Relaxed structures: amorphous SiO2/HfO2 with an oxide layer of 75% Ho and 25% B

Each slab has the added oxide between SiO2 below and HfO2 above. Learned potentials melted, quenched and relaxed it. DFT then relaxed only its middle, for up to 12 steps.

A slab (B2Hf24Ho6O108Si24), relaxed in r2SCAN:
164
Lattice="10.5 0 0 0 10.5 0 0 0 29" pbc="T T F"
O 0.076 7.246 5.126
O 2.615 6.814 5.302
O 3.907 4.44 5.707
O 7.717 6.801 5.656
O 5.443 2.107 5.793
O 6.523 4.466 5.844
O 1.752 9.341 5.768
O 5.176 6.732 5.945
Si 1.427 7.761 5.878
O 3.986 0.092 5.953
Si 3.738 6.014 6.135
Si 9.23 7.217 6.056
O 6.92 10.473 6.138
O 9.103 8.836 6.241
Si 5.208 3.607 6.27
Si 6.545 5.991 6.412
Si 5.449 0.635 6.472
Si 2.524 10.424 6.7
O 1.488 1.186 6.926
Si 8.323 10.082 6.909
O 9.348 0.839 7.111
O 10.342 3.313 7.14
O 9.539 5.99 7.1
O 1.266 7.563 7.495
Si 0.108 1.765 7.62
O 3.376 6.123 7.72
O 5.057 3.62 7.886
Si 10.142 4.735 7.92
O 5.37 0.556 8.092
O 6.45 5.825 8.062
O 2.964 9.984 8.219
O 7.96 9.428 8.336
O 1.083 5.178 8.531
Si 2.001 6.512 8.491
Si 5.653 4.68 8.95
Si 4.172 0.146 9.097
O 0.158 1.665 9.234
O 9.205 4.423 9.178
O 8.326 6.825 9.33
Si 8.173 8.402 9.586
O 4.433 5.218 9.871
O 3.793 1.4 10.037
O 6.833 4.43 10.026
O 2.465 6.995 9.962
Si 8.217 5.339 10.079
O 4.569 9.522 10.156
O 9.48 8.847 10.422
O 6.907 8.538 10.555
Si 0.304 1.779 10.841
Si 3.691 6.301 10.788
O 1.749 2.402 11.188
Si 5.476 8.747 11.201
O 4.716 7.353 11.441
O 0.154 0.316 11.541
Si 3.245 1.887 11.483
O 9.733 2.759 11.546
O 8.598 5.597 11.597
Si 9.802 9.496 11.864
O 4.158 3.139 11.963
O 3.072 5.578 12.089
O 5.736 9.468 12.637
O 3.176 0.754 12.659
O 8.403 9.736 12.681
O 0.107 8.443 12.807
Si 3.781 4.386 12.924
Si 9.777 3.106 13.141
Ho 9.411 6.502 13.274
O 10.479 4.553 13.508
Si 7.099 9.164 13.48
O 8.266 3.124 13.707
O 7.198 7.543 13.727
O 5.107 4.852 13.791
O 0.237 2.047 13.928
O 2.677 3.916 14.007
B 3.209 0.901 14.053
Ho 1.568 8.604 14.508
O 4.171 1.56 14.698
O 2.139 0.29 14.784
O 0.601 6.657 14.793
Hf 6.57 5.789 14.936
O 7.051 10.097 14.854
Hf 1.176 4.761 15.206
O 8.521 5.896 15.257
Ho 7.97 2.381 15.594
Ho 4.182 3.424 15.666
O 3.316 8.109 15.717
O 9.327 0.477 15.828
Hf 0.717 1.517 15.825
O 3.111 5.707 15.766
B 3.84 6.85 15.862
O 6.359 3.879 16.032
O 5.28 6.839 16.033
O 9.938 3.144 16.138
Si 8.12 9.939 16.122
O 8.241 8.366 16.268
O 2.042 3.168 16.423
O 0.632 8.615 16.438
Hf 9.817 7.131 16.653
O 0.345 5.369 17.113
O 7.312 10.46 17.444
O 1.196 0.573 17.57
Ho 5.697 8.719 17.694
Ho 2.397 9.172 17.744
O 4.253 10.277 17.736
O 4.407 2.481 17.793
O 4.454 4.858 17.924
O 7.794 5.125 17.857
O 8.098 2.517 18.049
Hf 9.614 4.03 18.084
Hf 6.198 3.71 18.271
O 3.773 7.686 18.432
Hf 2.675 3.623 18.46
O 9.35 7.381 18.56
O 0.643 2.96 18.797
O 6.254 7.326 19.175
Hf 7.688 0.859 19.345
Hf 4.402 0.967 19.337
Hf 0.961 1.078 19.504
Hf 4.447 6.187 19.455
Hf 7.986 6.332 19.477
O 6.119 2.163 19.597
O 9.587 0.242 19.762
O 2.79 2.177 19.763
O 6.096 10.13 19.8
O 2.494 10.165 19.814
O 9.381 4.808 19.908
O 6.146 4.894 19.914
O 2.747 5.022 19.854
O 0.861 6.148 21.545
O 4.344 6.148 21.546
O 7.854 6.142 21.543
O 0.857 0.901 21.564
O 4.348 0.9 21.564
O 7.854 0.896 21.562
O 7.855 3.614 21.748
O 0.859 8.872 21.747
O 4.354 8.873 21.747
O 7.856 8.868 21.74
O 0.856 3.618 21.757
O 4.356 3.619 21.757
Hf 2.605 4.736 22.035
Hf 6.106 4.73 22.031
Hf 9.606 4.729 22.031
Hf 2.606 9.992 22.044
Hf 6.106 9.986 22.039
Hf 9.607 9.986 22.04
Hf 7.856 2.147 23.147
Hf 0.858 7.396 23.131
Hf 4.354 7.397 23.132
Hf 7.856 7.394 23.127
Hf 0.856 2.149 23.151
Hf 4.356 2.149 23.151
O 9.605 0.849 23.519
O 2.605 0.853 23.527
O 6.106 0.851 23.517
O 2.604 6.103 23.51
O 6.104 6.101 23.497
O 9.607 6.099 23.499
O 2.606 3.298 23.57
O 6.109 3.295 23.569
O 9.602 3.294 23.569
O 2.606 8.546 23.563
O 6.108 8.542 23.558
O 9.604 8.539 23.557

A slab (B2Hf24Ho6O108Si24), relaxed in r2SCAN:
164
Lattice="10.5 0 0 0 10.5 0 0 0 29" pbc="T T F"
O 3.287 2.171 5.239
O 3.533 9.895 5.183
O 1.272 0.677 5.272
O 3.229 7.18 5.533
O 9.991 2.781 5.626
Si 2.821 0.724 5.786
O 2.45 4.68 5.75
O 5.011 3.895 5.927
O 9.232 0.253 5.975
Si 0.002 1.269 6.033
O 7.404 2.807 6.083
Si 3.462 3.5 6.146
Si 3.416 8.642 6.214
Si 2.376 6.126 6.444
Si 8.826 3.444 6.554
O 0.836 6.633 6.606
O 8.62 5.064 6.653
Si 6.089 3.212 6.93
O 1.993 8.897 7.01
O 4.726 8.61 7.147
O 7.237 9.408 7.101
O 6.768 6.92 7.347
Si 8.752 9.887 7.275
O 3.221 0.674 7.393
O 9.786 8.64 7.447
Si 0.744 7.982 7.536
O 0.48 1.343 7.593
O 3.233 3.182 7.745
O 5.498 1.942 7.753
Si 7.53 5.58 7.769
Si 6.188 8.374 7.765
O 6.457 4.384 7.982
O 3.021 6.167 7.959
O 9.069 2.975 8.096
Si 3.953 1.817 8.294
O 8.807 0.345 8.594
Si 9.789 1.639 8.653
O 1.171 7.552 9.098
O 8.238 6.024 9.154
Si 2.454 6.553 9.41
O 6.015 8.494 9.358
O 3.875 1.617 9.867
O 3.723 7.267 10.139
O 10.116 1.834 10.215
O 2.028 5.198 10.177
Si 5.22 7.737 10.544
Si 7.965 6.303 10.734
O 6.21 6.497 11.032
O 6.093 2.614 11.214
Si 4.557 2.23 11.264
O 8.581 7.676 11.262
O 1.496 2.891 11.536
O 3.898 3.788 11.515
Si 2.33 4.256 11.47
O 8.176 4.95 11.52
Si 0.387 1.722 11.638
O 0.972 0.206 11.738
O 5.048 8.746 11.786
Ho 3.068 9.89 12.178
O 1.897 7.9 12.297
Ho 10.163 8.785 12.294
O 4.107 1.186 12.35
Ho 6.371 4.34 12.389
O 1.957 5.18 12.724
O 9.97 2.032 12.992
Si 1.494 6.637 13.242
O 8.433 9.556 13.326
Ho 6.532 8.282 13.36
O 10.408 6.932 13.502
O 7.247 6.275 13.924
O 8.73 4.072 14.104
O 2.889 10.264 14.266
Si 9.721 2.821 14.401
O 5.866 3.577 14.376
O 0.601 9.506 14.423
O 4.694 7.981 14.587
O 6.314 10.082 14.739
O 2.052 6.633 14.778
Si 8.155 5.381 14.888
B 1.873 9.613 14.904
Hf 8.181 10.456 15.028
O 0.577 3.315 15.11
O 8.937 1.847 15.503
Ho 0.2 7.694 15.65
Ho 4.476 9.9 15.8
Si 5.733 4.137 15.851
O 9.276 6.015 15.863
Hf 3.689 6.979 15.936
O 4.558 5.243 16.006
O 8.864 8.939 16.02
O 2.456 2.164 16.058
B 1.453 3.082 16.136
O 2.252 8.925 16.06
O 7.2 4.898 16.185
O 5.635 3.108 17.131
O 7.377 0.288 17.336
O 4.817 8.072 17.308
O 1.353 3.755 17.362
O 4.403 0.597 17.62
O 2.47 6.622 17.711
O 9.953 0.34 17.79
O 9.235 3.784 17.799
Hf 8.526 5.774 17.838
O 10.059 7.438 17.809
O 7.417 7.45 17.827
Hf 8.606 1.865 17.858
Hf 3.3 2.264 17.887
Hf 8.552 9.113 18.046
O 3.779 4.154 18.417
Si 3.08 5.561 18.765
O 6.879 5.328 18.992
O 1.796 1.901 19.114
Hf 5.724 7.662 19.052
O 1.797 9.1 19.138
Hf 5.732 0.353 19.164
O 7.081 2.118 19.22
Hf 5.83 3.7 19.157
Hf 0.34 3.813 19.157
Hf 0.72 0.207 19.346
Hf 0.849 7.404 19.306
O 7.037 9.294 19.41
O 9.728 5.59 19.598
O 4.332 6.125 19.643
O 4.523 2.072 19.704
O 9.758 2.103 19.666
O 1.749 5.41 19.682
O 9.789 9.092 19.747
O 4.573 9.226 19.738
O 5.645 0.401 21.338
O 5.645 3.898 21.339
O 5.646 7.4 21.335
O 0.396 0.391 21.353
O 0.398 3.893 21.355
O 0.398 7.395 21.356
O 3.118 0.395 21.534
O 8.37 0.404 21.545
O 3.12 3.898 21.537
O 8.372 3.901 21.544
O 3.117 7.398 21.532
O 8.374 7.403 21.544
Hf 4.237 2.147 21.82
Hf 9.488 2.151 21.839
Hf 4.236 5.65 21.819
Hf 9.489 5.651 21.84
Hf 4.236 9.148 21.817
Hf 9.488 9.153 21.838
Hf 1.656 0.394 22.933
Hf 6.897 0.403 22.927
Hf 1.657 3.894 22.934
Hf 6.898 3.902 22.927
Hf 1.656 7.396 22.934
Hf 6.898 7.402 22.924
O 0.365 2.145 23.308
O 5.607 2.154 23.295
O 0.361 5.643 23.313
O 5.605 5.655 23.294
O 0.361 9.151 23.311
O 5.605 9.152 23.291
O 2.807 2.144 23.352
O 8.048 2.154 23.362
O 2.804 5.649 23.352
O 8.045 5.653 23.357
O 2.805 9.143 23.352
O 8.045 9.154 23.358

A slab (B2Hf24Ho6O108Si24), relaxed in r2SCAN:
164
Lattice="10.5 0 0 0 10.5 0 0 0 29" pbc="T T F"
O 6.418 1.572 5.319
O 6.151 4.342 5.345
O 4.098 6.416 5.32
O 1.29 6.825 5.364
O 8.534 3.008 5.492
O 9.166 7.465 5.464
O 7.341 9.453 5.625
O 0.769 2.7 5.891
Si 6.956 3.012 5.888
O 6.619 6.899 5.896
O 4.811 10.078 5.884
O 10.021 4.987 5.954
Si 5.498 5.743 5.952
Si 6.309 0.128 6.078
Si 10.364 6.546 6.094
Si 2.75 7.057 6.059
Si 7.791 7.989 6.179
O 2.642 0.963 6.349
Si 9.867 3.431 6.299
O 2.774 8.665 6.29
Si 3.431 10.082 6.713
Si 2.055 2.389 6.847
O 3.116 3.634 6.867
O 6.863 2.955 7.521
O 5.06 5.32 7.458
O 2.64 6.227 7.453
O 6.517 0.387 7.663
O 10.346 6.828 7.705
Si 3.524 4.917 7.811
O 8.091 8.083 7.786
O 9.66 3.035 7.874
O 3.594 10.123 8.319
O 1.585 2.335 8.405
Si 6.589 1.735 8.549
Si 9.029 7.041 8.625
O 8.13 5.674 8.799
Si 0.284 3.113 9.053
O 5.189 2.223 9.233
O 3.678 4.507 9.388
O 0.423 4.654 9.614
Si 3.803 9.226 9.66
O 7.569 1.293 9.785
O 5.404 8.972 9.798
O 3.157 7.779 9.919
Si 4.811 3.522 10.143
O 9.757 7.2 10.068
O 6.243 4.365 10.326
Si 7.417 5.472 10.28
O 10.327 2.291 10.351
Si 10.244 5.725 10.674
O 6.786 6.887 10.786
O 3.317 10.276 10.807
Si 6.161 8.359 11.098
Si 7.493 0.547 11.228
O 8.77 5.131 11.192
O 7.394 9.423 11.257
O 0.809 0.136 11.502
O 4.116 3.099 11.493
Si 10.347 1.41 11.664
Ho 3.103 6.749 11.746
O 0.835 6.096 11.815
O 8.905 0.804 12.011
Si 2.258 10.123 12.013
O 6.375 1.244 12.158
O 5.16 8.256 12.384
O 2.408 8.597 12.582
O 0.046 2.269 13.054
O 2.724 0.588 13.237
O 4.168 5.263 13.217
Ho 3.509 2.771 13.445
B 0.361 3.607 13.552
O 1.636 3.872 13.738
O 9.793 4.478 13.745
Si 6.521 1.319 13.809
Ho 10.416 6.699 13.829
Ho 4.219 9.547 14.026
O 7.425 2.649 14.203
O 10.412 8.872 14.164
O 7.412 0.087 14.326
O 4.989 1.221 14.299
Ho 9.279 1.079 14.634
Si 4.87 5.24 14.66
O 6.487 5.403 14.868
Hf 8.255 4.292 15.196
O 8.791 6.492 15.263
O 2.403 8.805 15.27
O 4.457 3.819 15.415
O 4.408 6.626 15.438
Si 0.838 9.287 15.405
O 0.946 6.329 15.702
O 9.739 2.964 15.753
O 0.407 0.293 15.872
O 5.396 9.195 15.879
Ho 6.74 7.385 16.081
Hf 2.72 6.919 16.465
O 0.323 8.58 16.807
O 7.458 3.117 16.924
O 8.307 0.949 17.081
B 7.181 1.782 17.085
O 5.86 1.458 17.237
Hf 9.957 6.641 17.216
O 8.584 5.096 17.259
Hf 4.356 3.207 17.441
O 3.175 5.029 17.372
O 8.503 8.307 17.353
O 3.33 1.334 17.468
Hf 4.751 10.157 17.518
O 3.487 8.425 17.579
Hf 9.593 3.128 17.762
Hf 9.839 10.173 17.843
O 6.495 6.7 18.127
O 0.401 4.579 18.19
O 0.269 1.612 18.336
O 1.307 6.883 18.286
O 5.593 4.004 18.669
O 6.027 9.491 18.733
Hf 7.319 4.931 18.998
O 1.009 9.883 18.993
Hf 2.106 1.202 19.084
Hf 2.13 5.039 19.089
Hf 7.494 8.28 19.138
Hf 2.36 8.398 19.206
O 3.006 3.136 19.318
O 8.572 3.362 19.49
O 8.717 6.567 19.542
O 8.818 9.845 19.517
O 3.475 10.177 19.543
O 3.33 6.611 19.687
O 2.192 1.373 21.225
O 7.441 1.372 21.228
O 2.192 4.875 21.225
O 7.441 4.873 21.227
O 2.192 8.373 21.225
O 7.442 8.371 21.227
O 4.721 1.372 21.423
O 9.969 1.37 21.427
O 4.721 4.871 21.422
O 9.969 4.869 21.425
O 4.72 8.372 21.421
O 9.97 8.37 21.424
Hf 3.608 3.122 21.708
Hf 8.857 3.119 21.713
Hf 3.607 6.622 21.707
Hf 8.857 6.619 21.712
Hf 3.609 10.123 21.709
Hf 8.859 10.118 21.712
Hf 0.945 1.369 22.812
Hf 6.194 1.37 22.813
Hf 0.945 4.869 22.812
Hf 6.194 4.871 22.812
Hf 0.946 8.368 22.811
Hf 6.193 8.371 22.811
O 2.24 3.121 23.18
O 5.049 3.123 23.236
O 7.49 3.122 23.186
O 10.3 3.119 23.24
O 2.241 6.622 23.183
O 5.05 6.622 23.234
O 7.49 6.622 23.187
O 10.301 6.619 23.237
O 2.242 10.121 23.181
O 5.049 10.122 23.234
O 7.491 10.12 23.185
O 10.3 10.118 23.238

A slab (B2Hf24Ho6O108Si24), relaxed in r2SCAN:
164
Lattice="10.5 0 0 0 10.5 0 0 0 29" pbc="T T F"
O 2.559 4.74 5.422
O 4.433 6.752 5.436
O 5.259 4.156 5.492
O 10.474 4.151 5.759
Si 4.066 5.213 5.87
O 2.59 8.597 5.869
O 5.133 9.379 5.932
O 5.955 1.586 5.977
O 10.284 9.016 6.147
O 7.864 3.404 6.17
Si 4.122 8.143 6.275
Si 6.244 3.152 6.356
Si 1.242 4.993 6.374
O 0.971 6.608 6.405
O 7.634 10.082 6.433
Si 6.064 0.06 6.59
Si 1.165 8.214 6.576
Si 9.262 3.897 6.834
Si 8.955 9.348 7.072
O 3.843 5.244 7.469
O 9.126 5.378 7.476
O 8.441 7.936 7.646
O 5.896 3.523 7.902
O 1.379 4.453 7.925
O 4.256 7.725 7.873
O 9.848 2.943 8.048
O 5.434 0.229 8.09
O 1.408 8.662 8.109
O 6.817 6.023 8.25
Si 8.358 6.497 8.326
O 9.446 10.3 8.286
Si 3.867 6.323 8.663
Si 0.545 3.571 9.023
Si 6.134 4.733 8.963
O 1.718 2.523 9.442
O 0.223 6.864 9.419
O 7.307 1.084 9.545
Si 1.489 7.831 9.46
Si 5.705 0.81 9.571
O 4.859 5.505 9.632
O 2.684 6.76 9.638
Si 8.732 0.227 9.75
O 4.55 1.991 9.8
O 8.488 6.389 9.988
O 6.997 4.175 10.252
O 10.444 4.418 10.273
Si 2.997 2.118 10.355
Si 9.984 5.945 10.509
O 9.72 1.112 10.636
O 8.38 9.381 10.634
O 1.454 8.781 10.728
O 5.429 10.201 10.726
O 2.682 0.632 10.871
O 2.969 3.266 11.499
Si 2.186 9.85 11.674
Si 6.71 4.044 11.865
O 5.203 4.646 11.986
O 10.023 6.479 12.009
Ho 8.001 7.825 11.965
Si 5.114 9.752 12.24
O 3.55 9.136 12.29
O 6.907 2.592 12.479
Si 3.801 4.158 12.542
O 5.925 8.366 12.597
Ho 9.674 0.623 12.707
O 7.494 5.101 12.907
O 1.2 10.217 12.857
O 2.988 5.437 13.086
O 5.12 0.356 13.383
O 10.46 2.442 13.479
O 8.904 8.992 13.498
Ho 1.018 6.19 13.599
O 4.242 3.199 13.791
Ho 4.274 7.292 13.861
O 2.075 7.847 14.119
O 2.431 1.74 14.324
O 8.019 0.465 14.364
Ho 6.359 1.809 14.392
B 8.22 9.611 14.538
B 3.594 2.349 14.628
Si 7.055 5.153 14.557
O 5.646 5.878 14.661
Si 0.8 2.028 14.763
Ho 2.277 9.882 14.846
O 8.27 6.11 15.119
O 0.464 0.546 15.303
O 7.144 3.746 15.421
O 0.402 6.008 15.573
O 4.127 8.671 15.554
O 7.785 8.918 15.612
O 4.323 2.071 15.737
O 0.886 3.249 15.816
Si 9.46 5.958 16.17
O 9.21 4.703 17.196
O 2.249 9.736 17.257
O 9.408 7.153 17.352
O 5.889 9.77 17.426
O 6.143 1.894 17.456
O 5.982 7.262 17.505
Hf 4.219 8.498 17.487
Hf 7.603 8.685 17.542
O 2.389 1.888 17.594
Hf 4.229 2.926 17.596
O 2.362 7.279 17.575
O 9.505 9.7 17.562
O 9.398 2.173 17.656
Hf 7.612 3.284 17.745
Hf 0.784 3.17 17.776
O 2.831 4.368 17.943
O 5.629 4.375 17.949
Hf 0.667 8.6 17.89
Hf 2.424 0.511 19.028
Hf 5.954 0.555 19.006
Hf 9.409 0.647 19.023
Hf 2.319 5.953 19.006
Hf 6.054 5.997 19.029
O 0.568 4.752 19.061
Hf 9.365 5.873 19.075
O 4.112 9.872 19.129
O 7.745 4.684 19.245
O 7.674 9.981 19.197
O 4.249 1.973 19.421
O 4.189 6.869 19.438
O 7.742 7.245 19.45
O 0.725 9.914 19.374
O 0.687 1.938 19.503
O 7.651 1.992 19.499
O 0.585 7.244 19.479
O 2.431 0.792 21.154
O 5.93 0.792 21.154
O 9.433 0.792 21.154
O 2.43 6.043 21.152
O 5.931 6.043 21.153
O 9.432 6.043 21.151
O 2.431 3.317 21.346
O 5.931 3.318 21.348
O 9.428 3.318 21.346
O 2.43 8.569 21.344
O 5.931 8.569 21.347
O 9.43 8.569 21.346
Hf 0.679 2.203 21.636
Hf 4.18 2.203 21.637
Hf 7.68 2.204 21.637
Hf 0.68 7.453 21.634
Hf 4.18 7.454 21.635
Hf 7.68 7.454 21.635
Hf 2.431 4.789 22.735
Hf 5.931 4.79 22.736
Hf 9.43 4.79 22.735
Hf 2.431 10.039 22.736
Hf 5.931 10.039 22.737
Hf 9.432 10.039 22.737
O 0.681 0.834 23.111
O 4.18 0.833 23.112
O 7.68 0.832 23.111
O 0.679 6.084 23.109
O 4.179 6.083 23.109
O 7.682 6.083 23.109
O 0.68 3.642 23.159
O 4.181 3.642 23.162
O 7.68 3.641 23.164
O 0.681 8.891 23.16
O 4.18 8.891 23.161
O 7.681 8.891 23.163

A slab (B2Hf24Ho6O108Si24), relaxed in r2SCAN:
164
Lattice="10.5 0 0 0 10.5 0 0 0 29" pbc="T T F"
O 8.712 0.802 5.28
O 3.571 0.845 5.447
O 0.924 1.578 5.394
O 3.072 6.178 5.436
O 9.361 3.34 5.522
O 2.744 3.464 5.536
O 8.337 8.736 5.721
O 6.132 10.405 5.678
O 0.664 5.128 5.843
Si 9.87 1.815 5.859
O 8.807 6.131 5.931
O 4.128 8.732 5.906
Si 2.43 1.911 5.964
Si 7.721 10.218 6.023
Si 2.249 4.91 6.084
Si 4.583 10.281 6.205
Si 9.651 4.77 6.265
Si 3.612 7.319 6.492
Si 8.448 7.494 6.762
O 4.711 6.505 7.37
O 9.931 1.533 7.463
O 7.008 7.413 7.455
O 2.352 7.602 7.502
O 2.51 1.845 7.591
O 7.852 10.403 7.636
O 2.392 4.998 7.709
O 4.439 0.126 7.808
O 9.295 4.494 7.838
O 9.434 7.773 8.04
O 7.606 2.42 8.132
O 6.715 4.896 8.22
Si 6.062 6.389 8.23
Si 8.604 1.15 8.317
Si 2.115 6.365 8.54
Si 3.667 1.329 8.609
Si 7.96 3.932 8.591
O 4.771 2.489 8.986
O 0.674 6.426 9.161
Si 10.023 7.467 9.495
O 2.812 0.503 9.684
O 3.099 6.354 9.822
O 5.954 6.739 9.82
O 8.935 1.129 9.909
O 8.251 4.164 10.171
O 9.036 6.617 10.444
O 0.111 8.722 10.383
O 6.462 1.127 10.614
Si 5.194 2.132 10.578
O 0.197 4.363 10.712
Si 9.289 5.109 11.05
Si 2.588 0.992 11.189
Si 7.95 1.338 11.202
O 1.782 2.373 11.189
O 5.551 3.553 11.175
Si 2.984 6.355 11.434
Si 6.005 6.731 11.458
O 4.117 1.404 11.59
Si 1.247 3.774 11.784
Si 0.982 8.846 11.773
O 2.039 7.619 11.885
O 1.788 10.287 11.917
O 2.378 4.939 11.997
O 4.466 6.592 11.997
O 6.736 8.018 12.048
O 7.888 2.715 12.165
O 6.784 5.435 12.174
O 8.514 0.298 12.281
Si 6.609 3.833 12.364
O 9.299 5.311 12.65
O 0.056 8.814 13.107
O 0.507 3.334 13.158
Ho 8.23 8.887 13.243
O 6.01 3.409 13.779
Ho 9.666 1.527 13.897
Hf 10.284 4.907 14.409
O 0.871 6.467 14.62
O 8.802 10.287 14.878
Ho 1.406 8.421 14.998
O 3.602 7.897 15.068
O 3.098 10.379 15.074
O 0.889 1.233 15.238
O 3.326 2.644 15.183
O 6.878 8.49 15.166
O 9.023 2.948 15.298
O 4.458 5.546 15.448
Hf 5.397 2.778 15.535
O 8.65 5.295 15.544
O 5.585 0.856 15.648
Si 2.482 1.277 15.616
O 0.989 3.949 15.776
Ho 6.682 6.271 15.921
Hf 4.818 9.454 15.889
B 3.952 6.799 15.955
B 8.355 3.955 16.135
O 6.922 3.906 16.314
Hf 2.727 4.481 16.497
Hf 8.282 9.411 16.567
O 10.409 8.76 16.691
O 5.024 7.435 16.849
O 2.865 6.502 16.934
Ho 0.159 2.325 17.154
O 2.404 1.424 17.258
O 4.454 3.593 17.347
O 7.994 7.443 17.415
O 9.025 3.813 17.478
O 3.732 9.539 17.564
O 9.18 0.532 17.689
O 6.816 10.073 17.825
O 1.686 4.051 18.211
Hf 3.89 7.634 18.64
Hf 0.222 8.825 18.632
Hf 3.023 0.402 19.034
O 1.539 7.414 18.964
O 6.68 2.437 19.122
O 6.643 5.168 19.083
O 1.134 10.446 19.062
Hf 7.831 0.634 19.163
Hf 5.018 3.769 19.187
Hf 8.233 3.887 19.278
Hf 7.543 7.13 19.318
O 5.766 7.735 19.254
O 3.811 5.548 19.676
O 8.935 8.998 19.679
O 3.94 2.126 19.791
O 9.2 2.17 19.818
Ho 1.482 5.379 19.757
O 9.255 5.634 19.816
O 3.693 9.207 19.913
O 2.552 0.394 21.469
O 7.805 0.388 21.467
O 2.553 3.881 21.46
O 7.807 3.899 21.459
O 2.558 7.37 21.465
O 7.81 7.399 21.458
O 5.082 3.89 21.647
O 5.083 7.387 21.649
O 5.077 0.391 21.663
O 10.331 0.39 21.674
O 10.33 3.893 21.661
O 10.337 7.393 21.658
Hf 3.961 2.142 21.949
Hf 3.962 5.637 21.943
Hf 9.218 5.645 21.945
Hf 3.969 9.136 21.947
Hf 9.218 2.143 21.952
Hf 9.218 9.14 21.956
Hf 6.549 0.392 23.048
Hf 1.302 3.888 23.048
Hf 6.546 3.895 23.04
Hf 6.551 7.39 23.04
Hf 1.302 0.388 23.057
Hf 1.301 7.384 23.05
O 2.592 2.141 23.425
O 7.838 2.149 23.414
O 2.591 5.628 23.42
O 7.838 5.649 23.41
O 2.593 9.132 23.414
O 7.841 9.141 23.423
O 0.151 2.143 23.482
O 5.399 2.147 23.473
O 0.148 5.643 23.477
O 5.397 5.641 23.469
O 0.153 9.135 23.487
O 5.402 9.138 23.471

A slab (B2Hf24Ho6O108Si24), relaxed in r2SCAN:
164
Lattice="10.5 0 0 0 10.5 0 0 0 29" pbc="T T F"
O 4.519 5.859 5.175
O 6.736 7.377 5.314
O 4.384 8.617 5.277
O 4.951 3.143 5.51
O 5.227 0.574 5.712
O 8.844 5.83 5.652
Si 5.155 7.275 5.698
O 8.979 3.137 5.851
O 2.621 10.382 5.964
O 0.638 4.596 6.109
Si 4.517 4.554 6.166
Si 8.043 7.101 6.249
Si 4.161 9.939 6.183
O 9.036 8.365 6.311
O 8.569 0.456 6.357
O 1.422 2.11 6.419
Si 9.541 4.578 6.368
Si 5.426 1.963 6.527
Si 8.461 1.982 6.873
O 3.075 4.313 6.859
Si 1.598 0.597 6.999
Si 1.624 3.633 6.973
O 6.899 2.22 7.092
Si 9.264 9.726 7.147
O 0.322 10.137 7.192
O 5.689 4.797 7.273
O 5.017 7.252 7.324
O 7.51 6.721 7.746
O 4.37 9.854 7.823
O 4.508 1.939 7.88
O 9.303 4.631 8.001
Si 6.006 6.187 8.045
O 9.339 2.092 8.254
O 2.257 0.732 8.478
O 1.1 3.578 8.526
O 8.564 9.489 8.615
Si 3.866 0.668 8.664
Si 10.008 3.449 8.886
O 5.717 6.099 9.63
Si 8.155 9.284 10.12
O 4.212 0.665 10.229
O 9.962 3.509 10.48
O 6.97 8.205 10.468
O 4.25 8.035 10.607
O 7.749 0.209 10.749
Si 5.659 7.243 10.78
O 1.578 8.667 10.835
O 9.439 8.62 10.851
O 8.957 5.728 11.354
Si 3.013 8.423 11.564
Si 9.88 4.516 11.753
Si 0.251 8.92 11.752
Si 4.228 0.554 11.851
O 5.688 0.139 12.342
Si 7.27 0.188 12.313
O 0.894 5.111 12.325
O 5.899 6.737 12.295
O 3.31 9.803 12.335
O 3.844 1.928 12.564
O 2.766 7.148 12.575
Ho 8.118 7.17 12.596
O 0.178 10.197 12.675
O 0.156 7.591 12.763
Si 1.343 6.509 13.048
O 7.871 9.351 12.992
O 9.518 3.672 13.075
O 7.904 1.354 13.204
O 5.385 3.693 13.898
Si 4.045 2.723 13.992
O 7.716 5.496 14.028
O 2.686 3.507 14.241
Ho 9.365 10.463 14.334
Ho 7.586 3.155 14.366
Ho 0.658 3.867 14.53
Ho 5.489 5.822 14.485
O 1.433 6.224 14.63
O 8.876 8.049 14.94
O 9.588 2.164 15.145
O 4.27 1.64 15.203
B 7.576 8.548 15.297
O 6.625 7.587 15.374
O 7.525 9.836 15.705
Hf 8.452 6.212 15.811
O 6.551 1.927 15.89
O 3.233 8.855 15.86
O 9.939 4.942 15.98
O 3.906 5.598 16.029
B 5.302 1.494 16.096
O 6.886 4.978 16.326
Hf 2.51 7.062 16.256
O 0.061 0.219 16.427
Si 9.893 1.7 16.666
O 5.042 0.753 17.299
O 0.259 2.81 17.429
O 8.577 1.382 17.544
O 2.636 3.122 17.711
O 1.669 5.704 17.713
Hf 3.621 9.481 17.694
Hf 7.107 10.277 17.716
O 8.892 6.468 17.77
O 1.538 8.351 17.792
Si 6.803 4.6 17.944
O 3.784 7.307 17.873
O 5.441 3.691 17.974
Hf 3.621 4.712 17.994
Hf 10.252 4.843 18.137
O 8.31 3.958 18.206
O 5.576 8.998 18.152
O 8.809 9.171 18.165
Hf 0.294 9.91 18.362
O 2.256 0.376 18.517
O 6.407 5.924 18.791
Hf 1.672 2.23 19.273
O 7.107 0.787 19.428
O 10.398 0.971 19.505
Ho 5.28 2.061 19.468
Hf 8.627 2.225 19.511
Hf 1.932 7.084 19.495
Hf 5.211 7.395 19.486
Hf 8.863 7.569 19.485
O 0.029 6.172 19.647
O 10.495 3.498 19.843
O 3.522 5.824 19.753
O 3.448 8.623 19.923
O 3.411 3.093 20.015
O 7.036 8.266 20.036
O 0.075 8.648 19.969
O 6.963 3.283 20.084
O 1.75 2.128 21.639
O 5.242 2.126 21.64
O 8.737 2.125 21.641
O 1.746 7.384 21.614
O 5.24 7.379 21.619
O 8.738 7.38 21.615
O 1.746 4.654 21.824
O 5.242 4.652 21.835
O 8.743 4.651 21.83
O 1.749 9.911 21.812
O 5.251 9.909 21.816
O 8.746 9.909 21.813
Hf 3.494 3.536 22.127
Hf 6.991 3.538 22.128
Hf 10.495 3.54 22.122
Hf 3.498 8.792 22.094
Hf 6.997 8.791 22.097
Hf 10.497 8.794 22.093
Hf 1.75 0.87 23.217
Hf 5.249 0.87 23.219
Hf 8.747 0.87 23.218
Hf 1.746 6.132 23.203
Hf 5.242 6.132 23.21
Hf 8.744 6.132 23.205
O 3.496 2.164 23.601
O 6.991 2.166 23.602
O 10.496 2.165 23.592
O 3.491 4.982 23.647
O 6.994 4.985 23.645
O 10.496 4.984 23.639
O 3.492 7.424 23.572
O 6.991 7.424 23.573
O 10.493 7.424 23.564
O 3.5 10.22 23.631
O 7.001 10.221 23.636
O 10.498 10.222 23.631
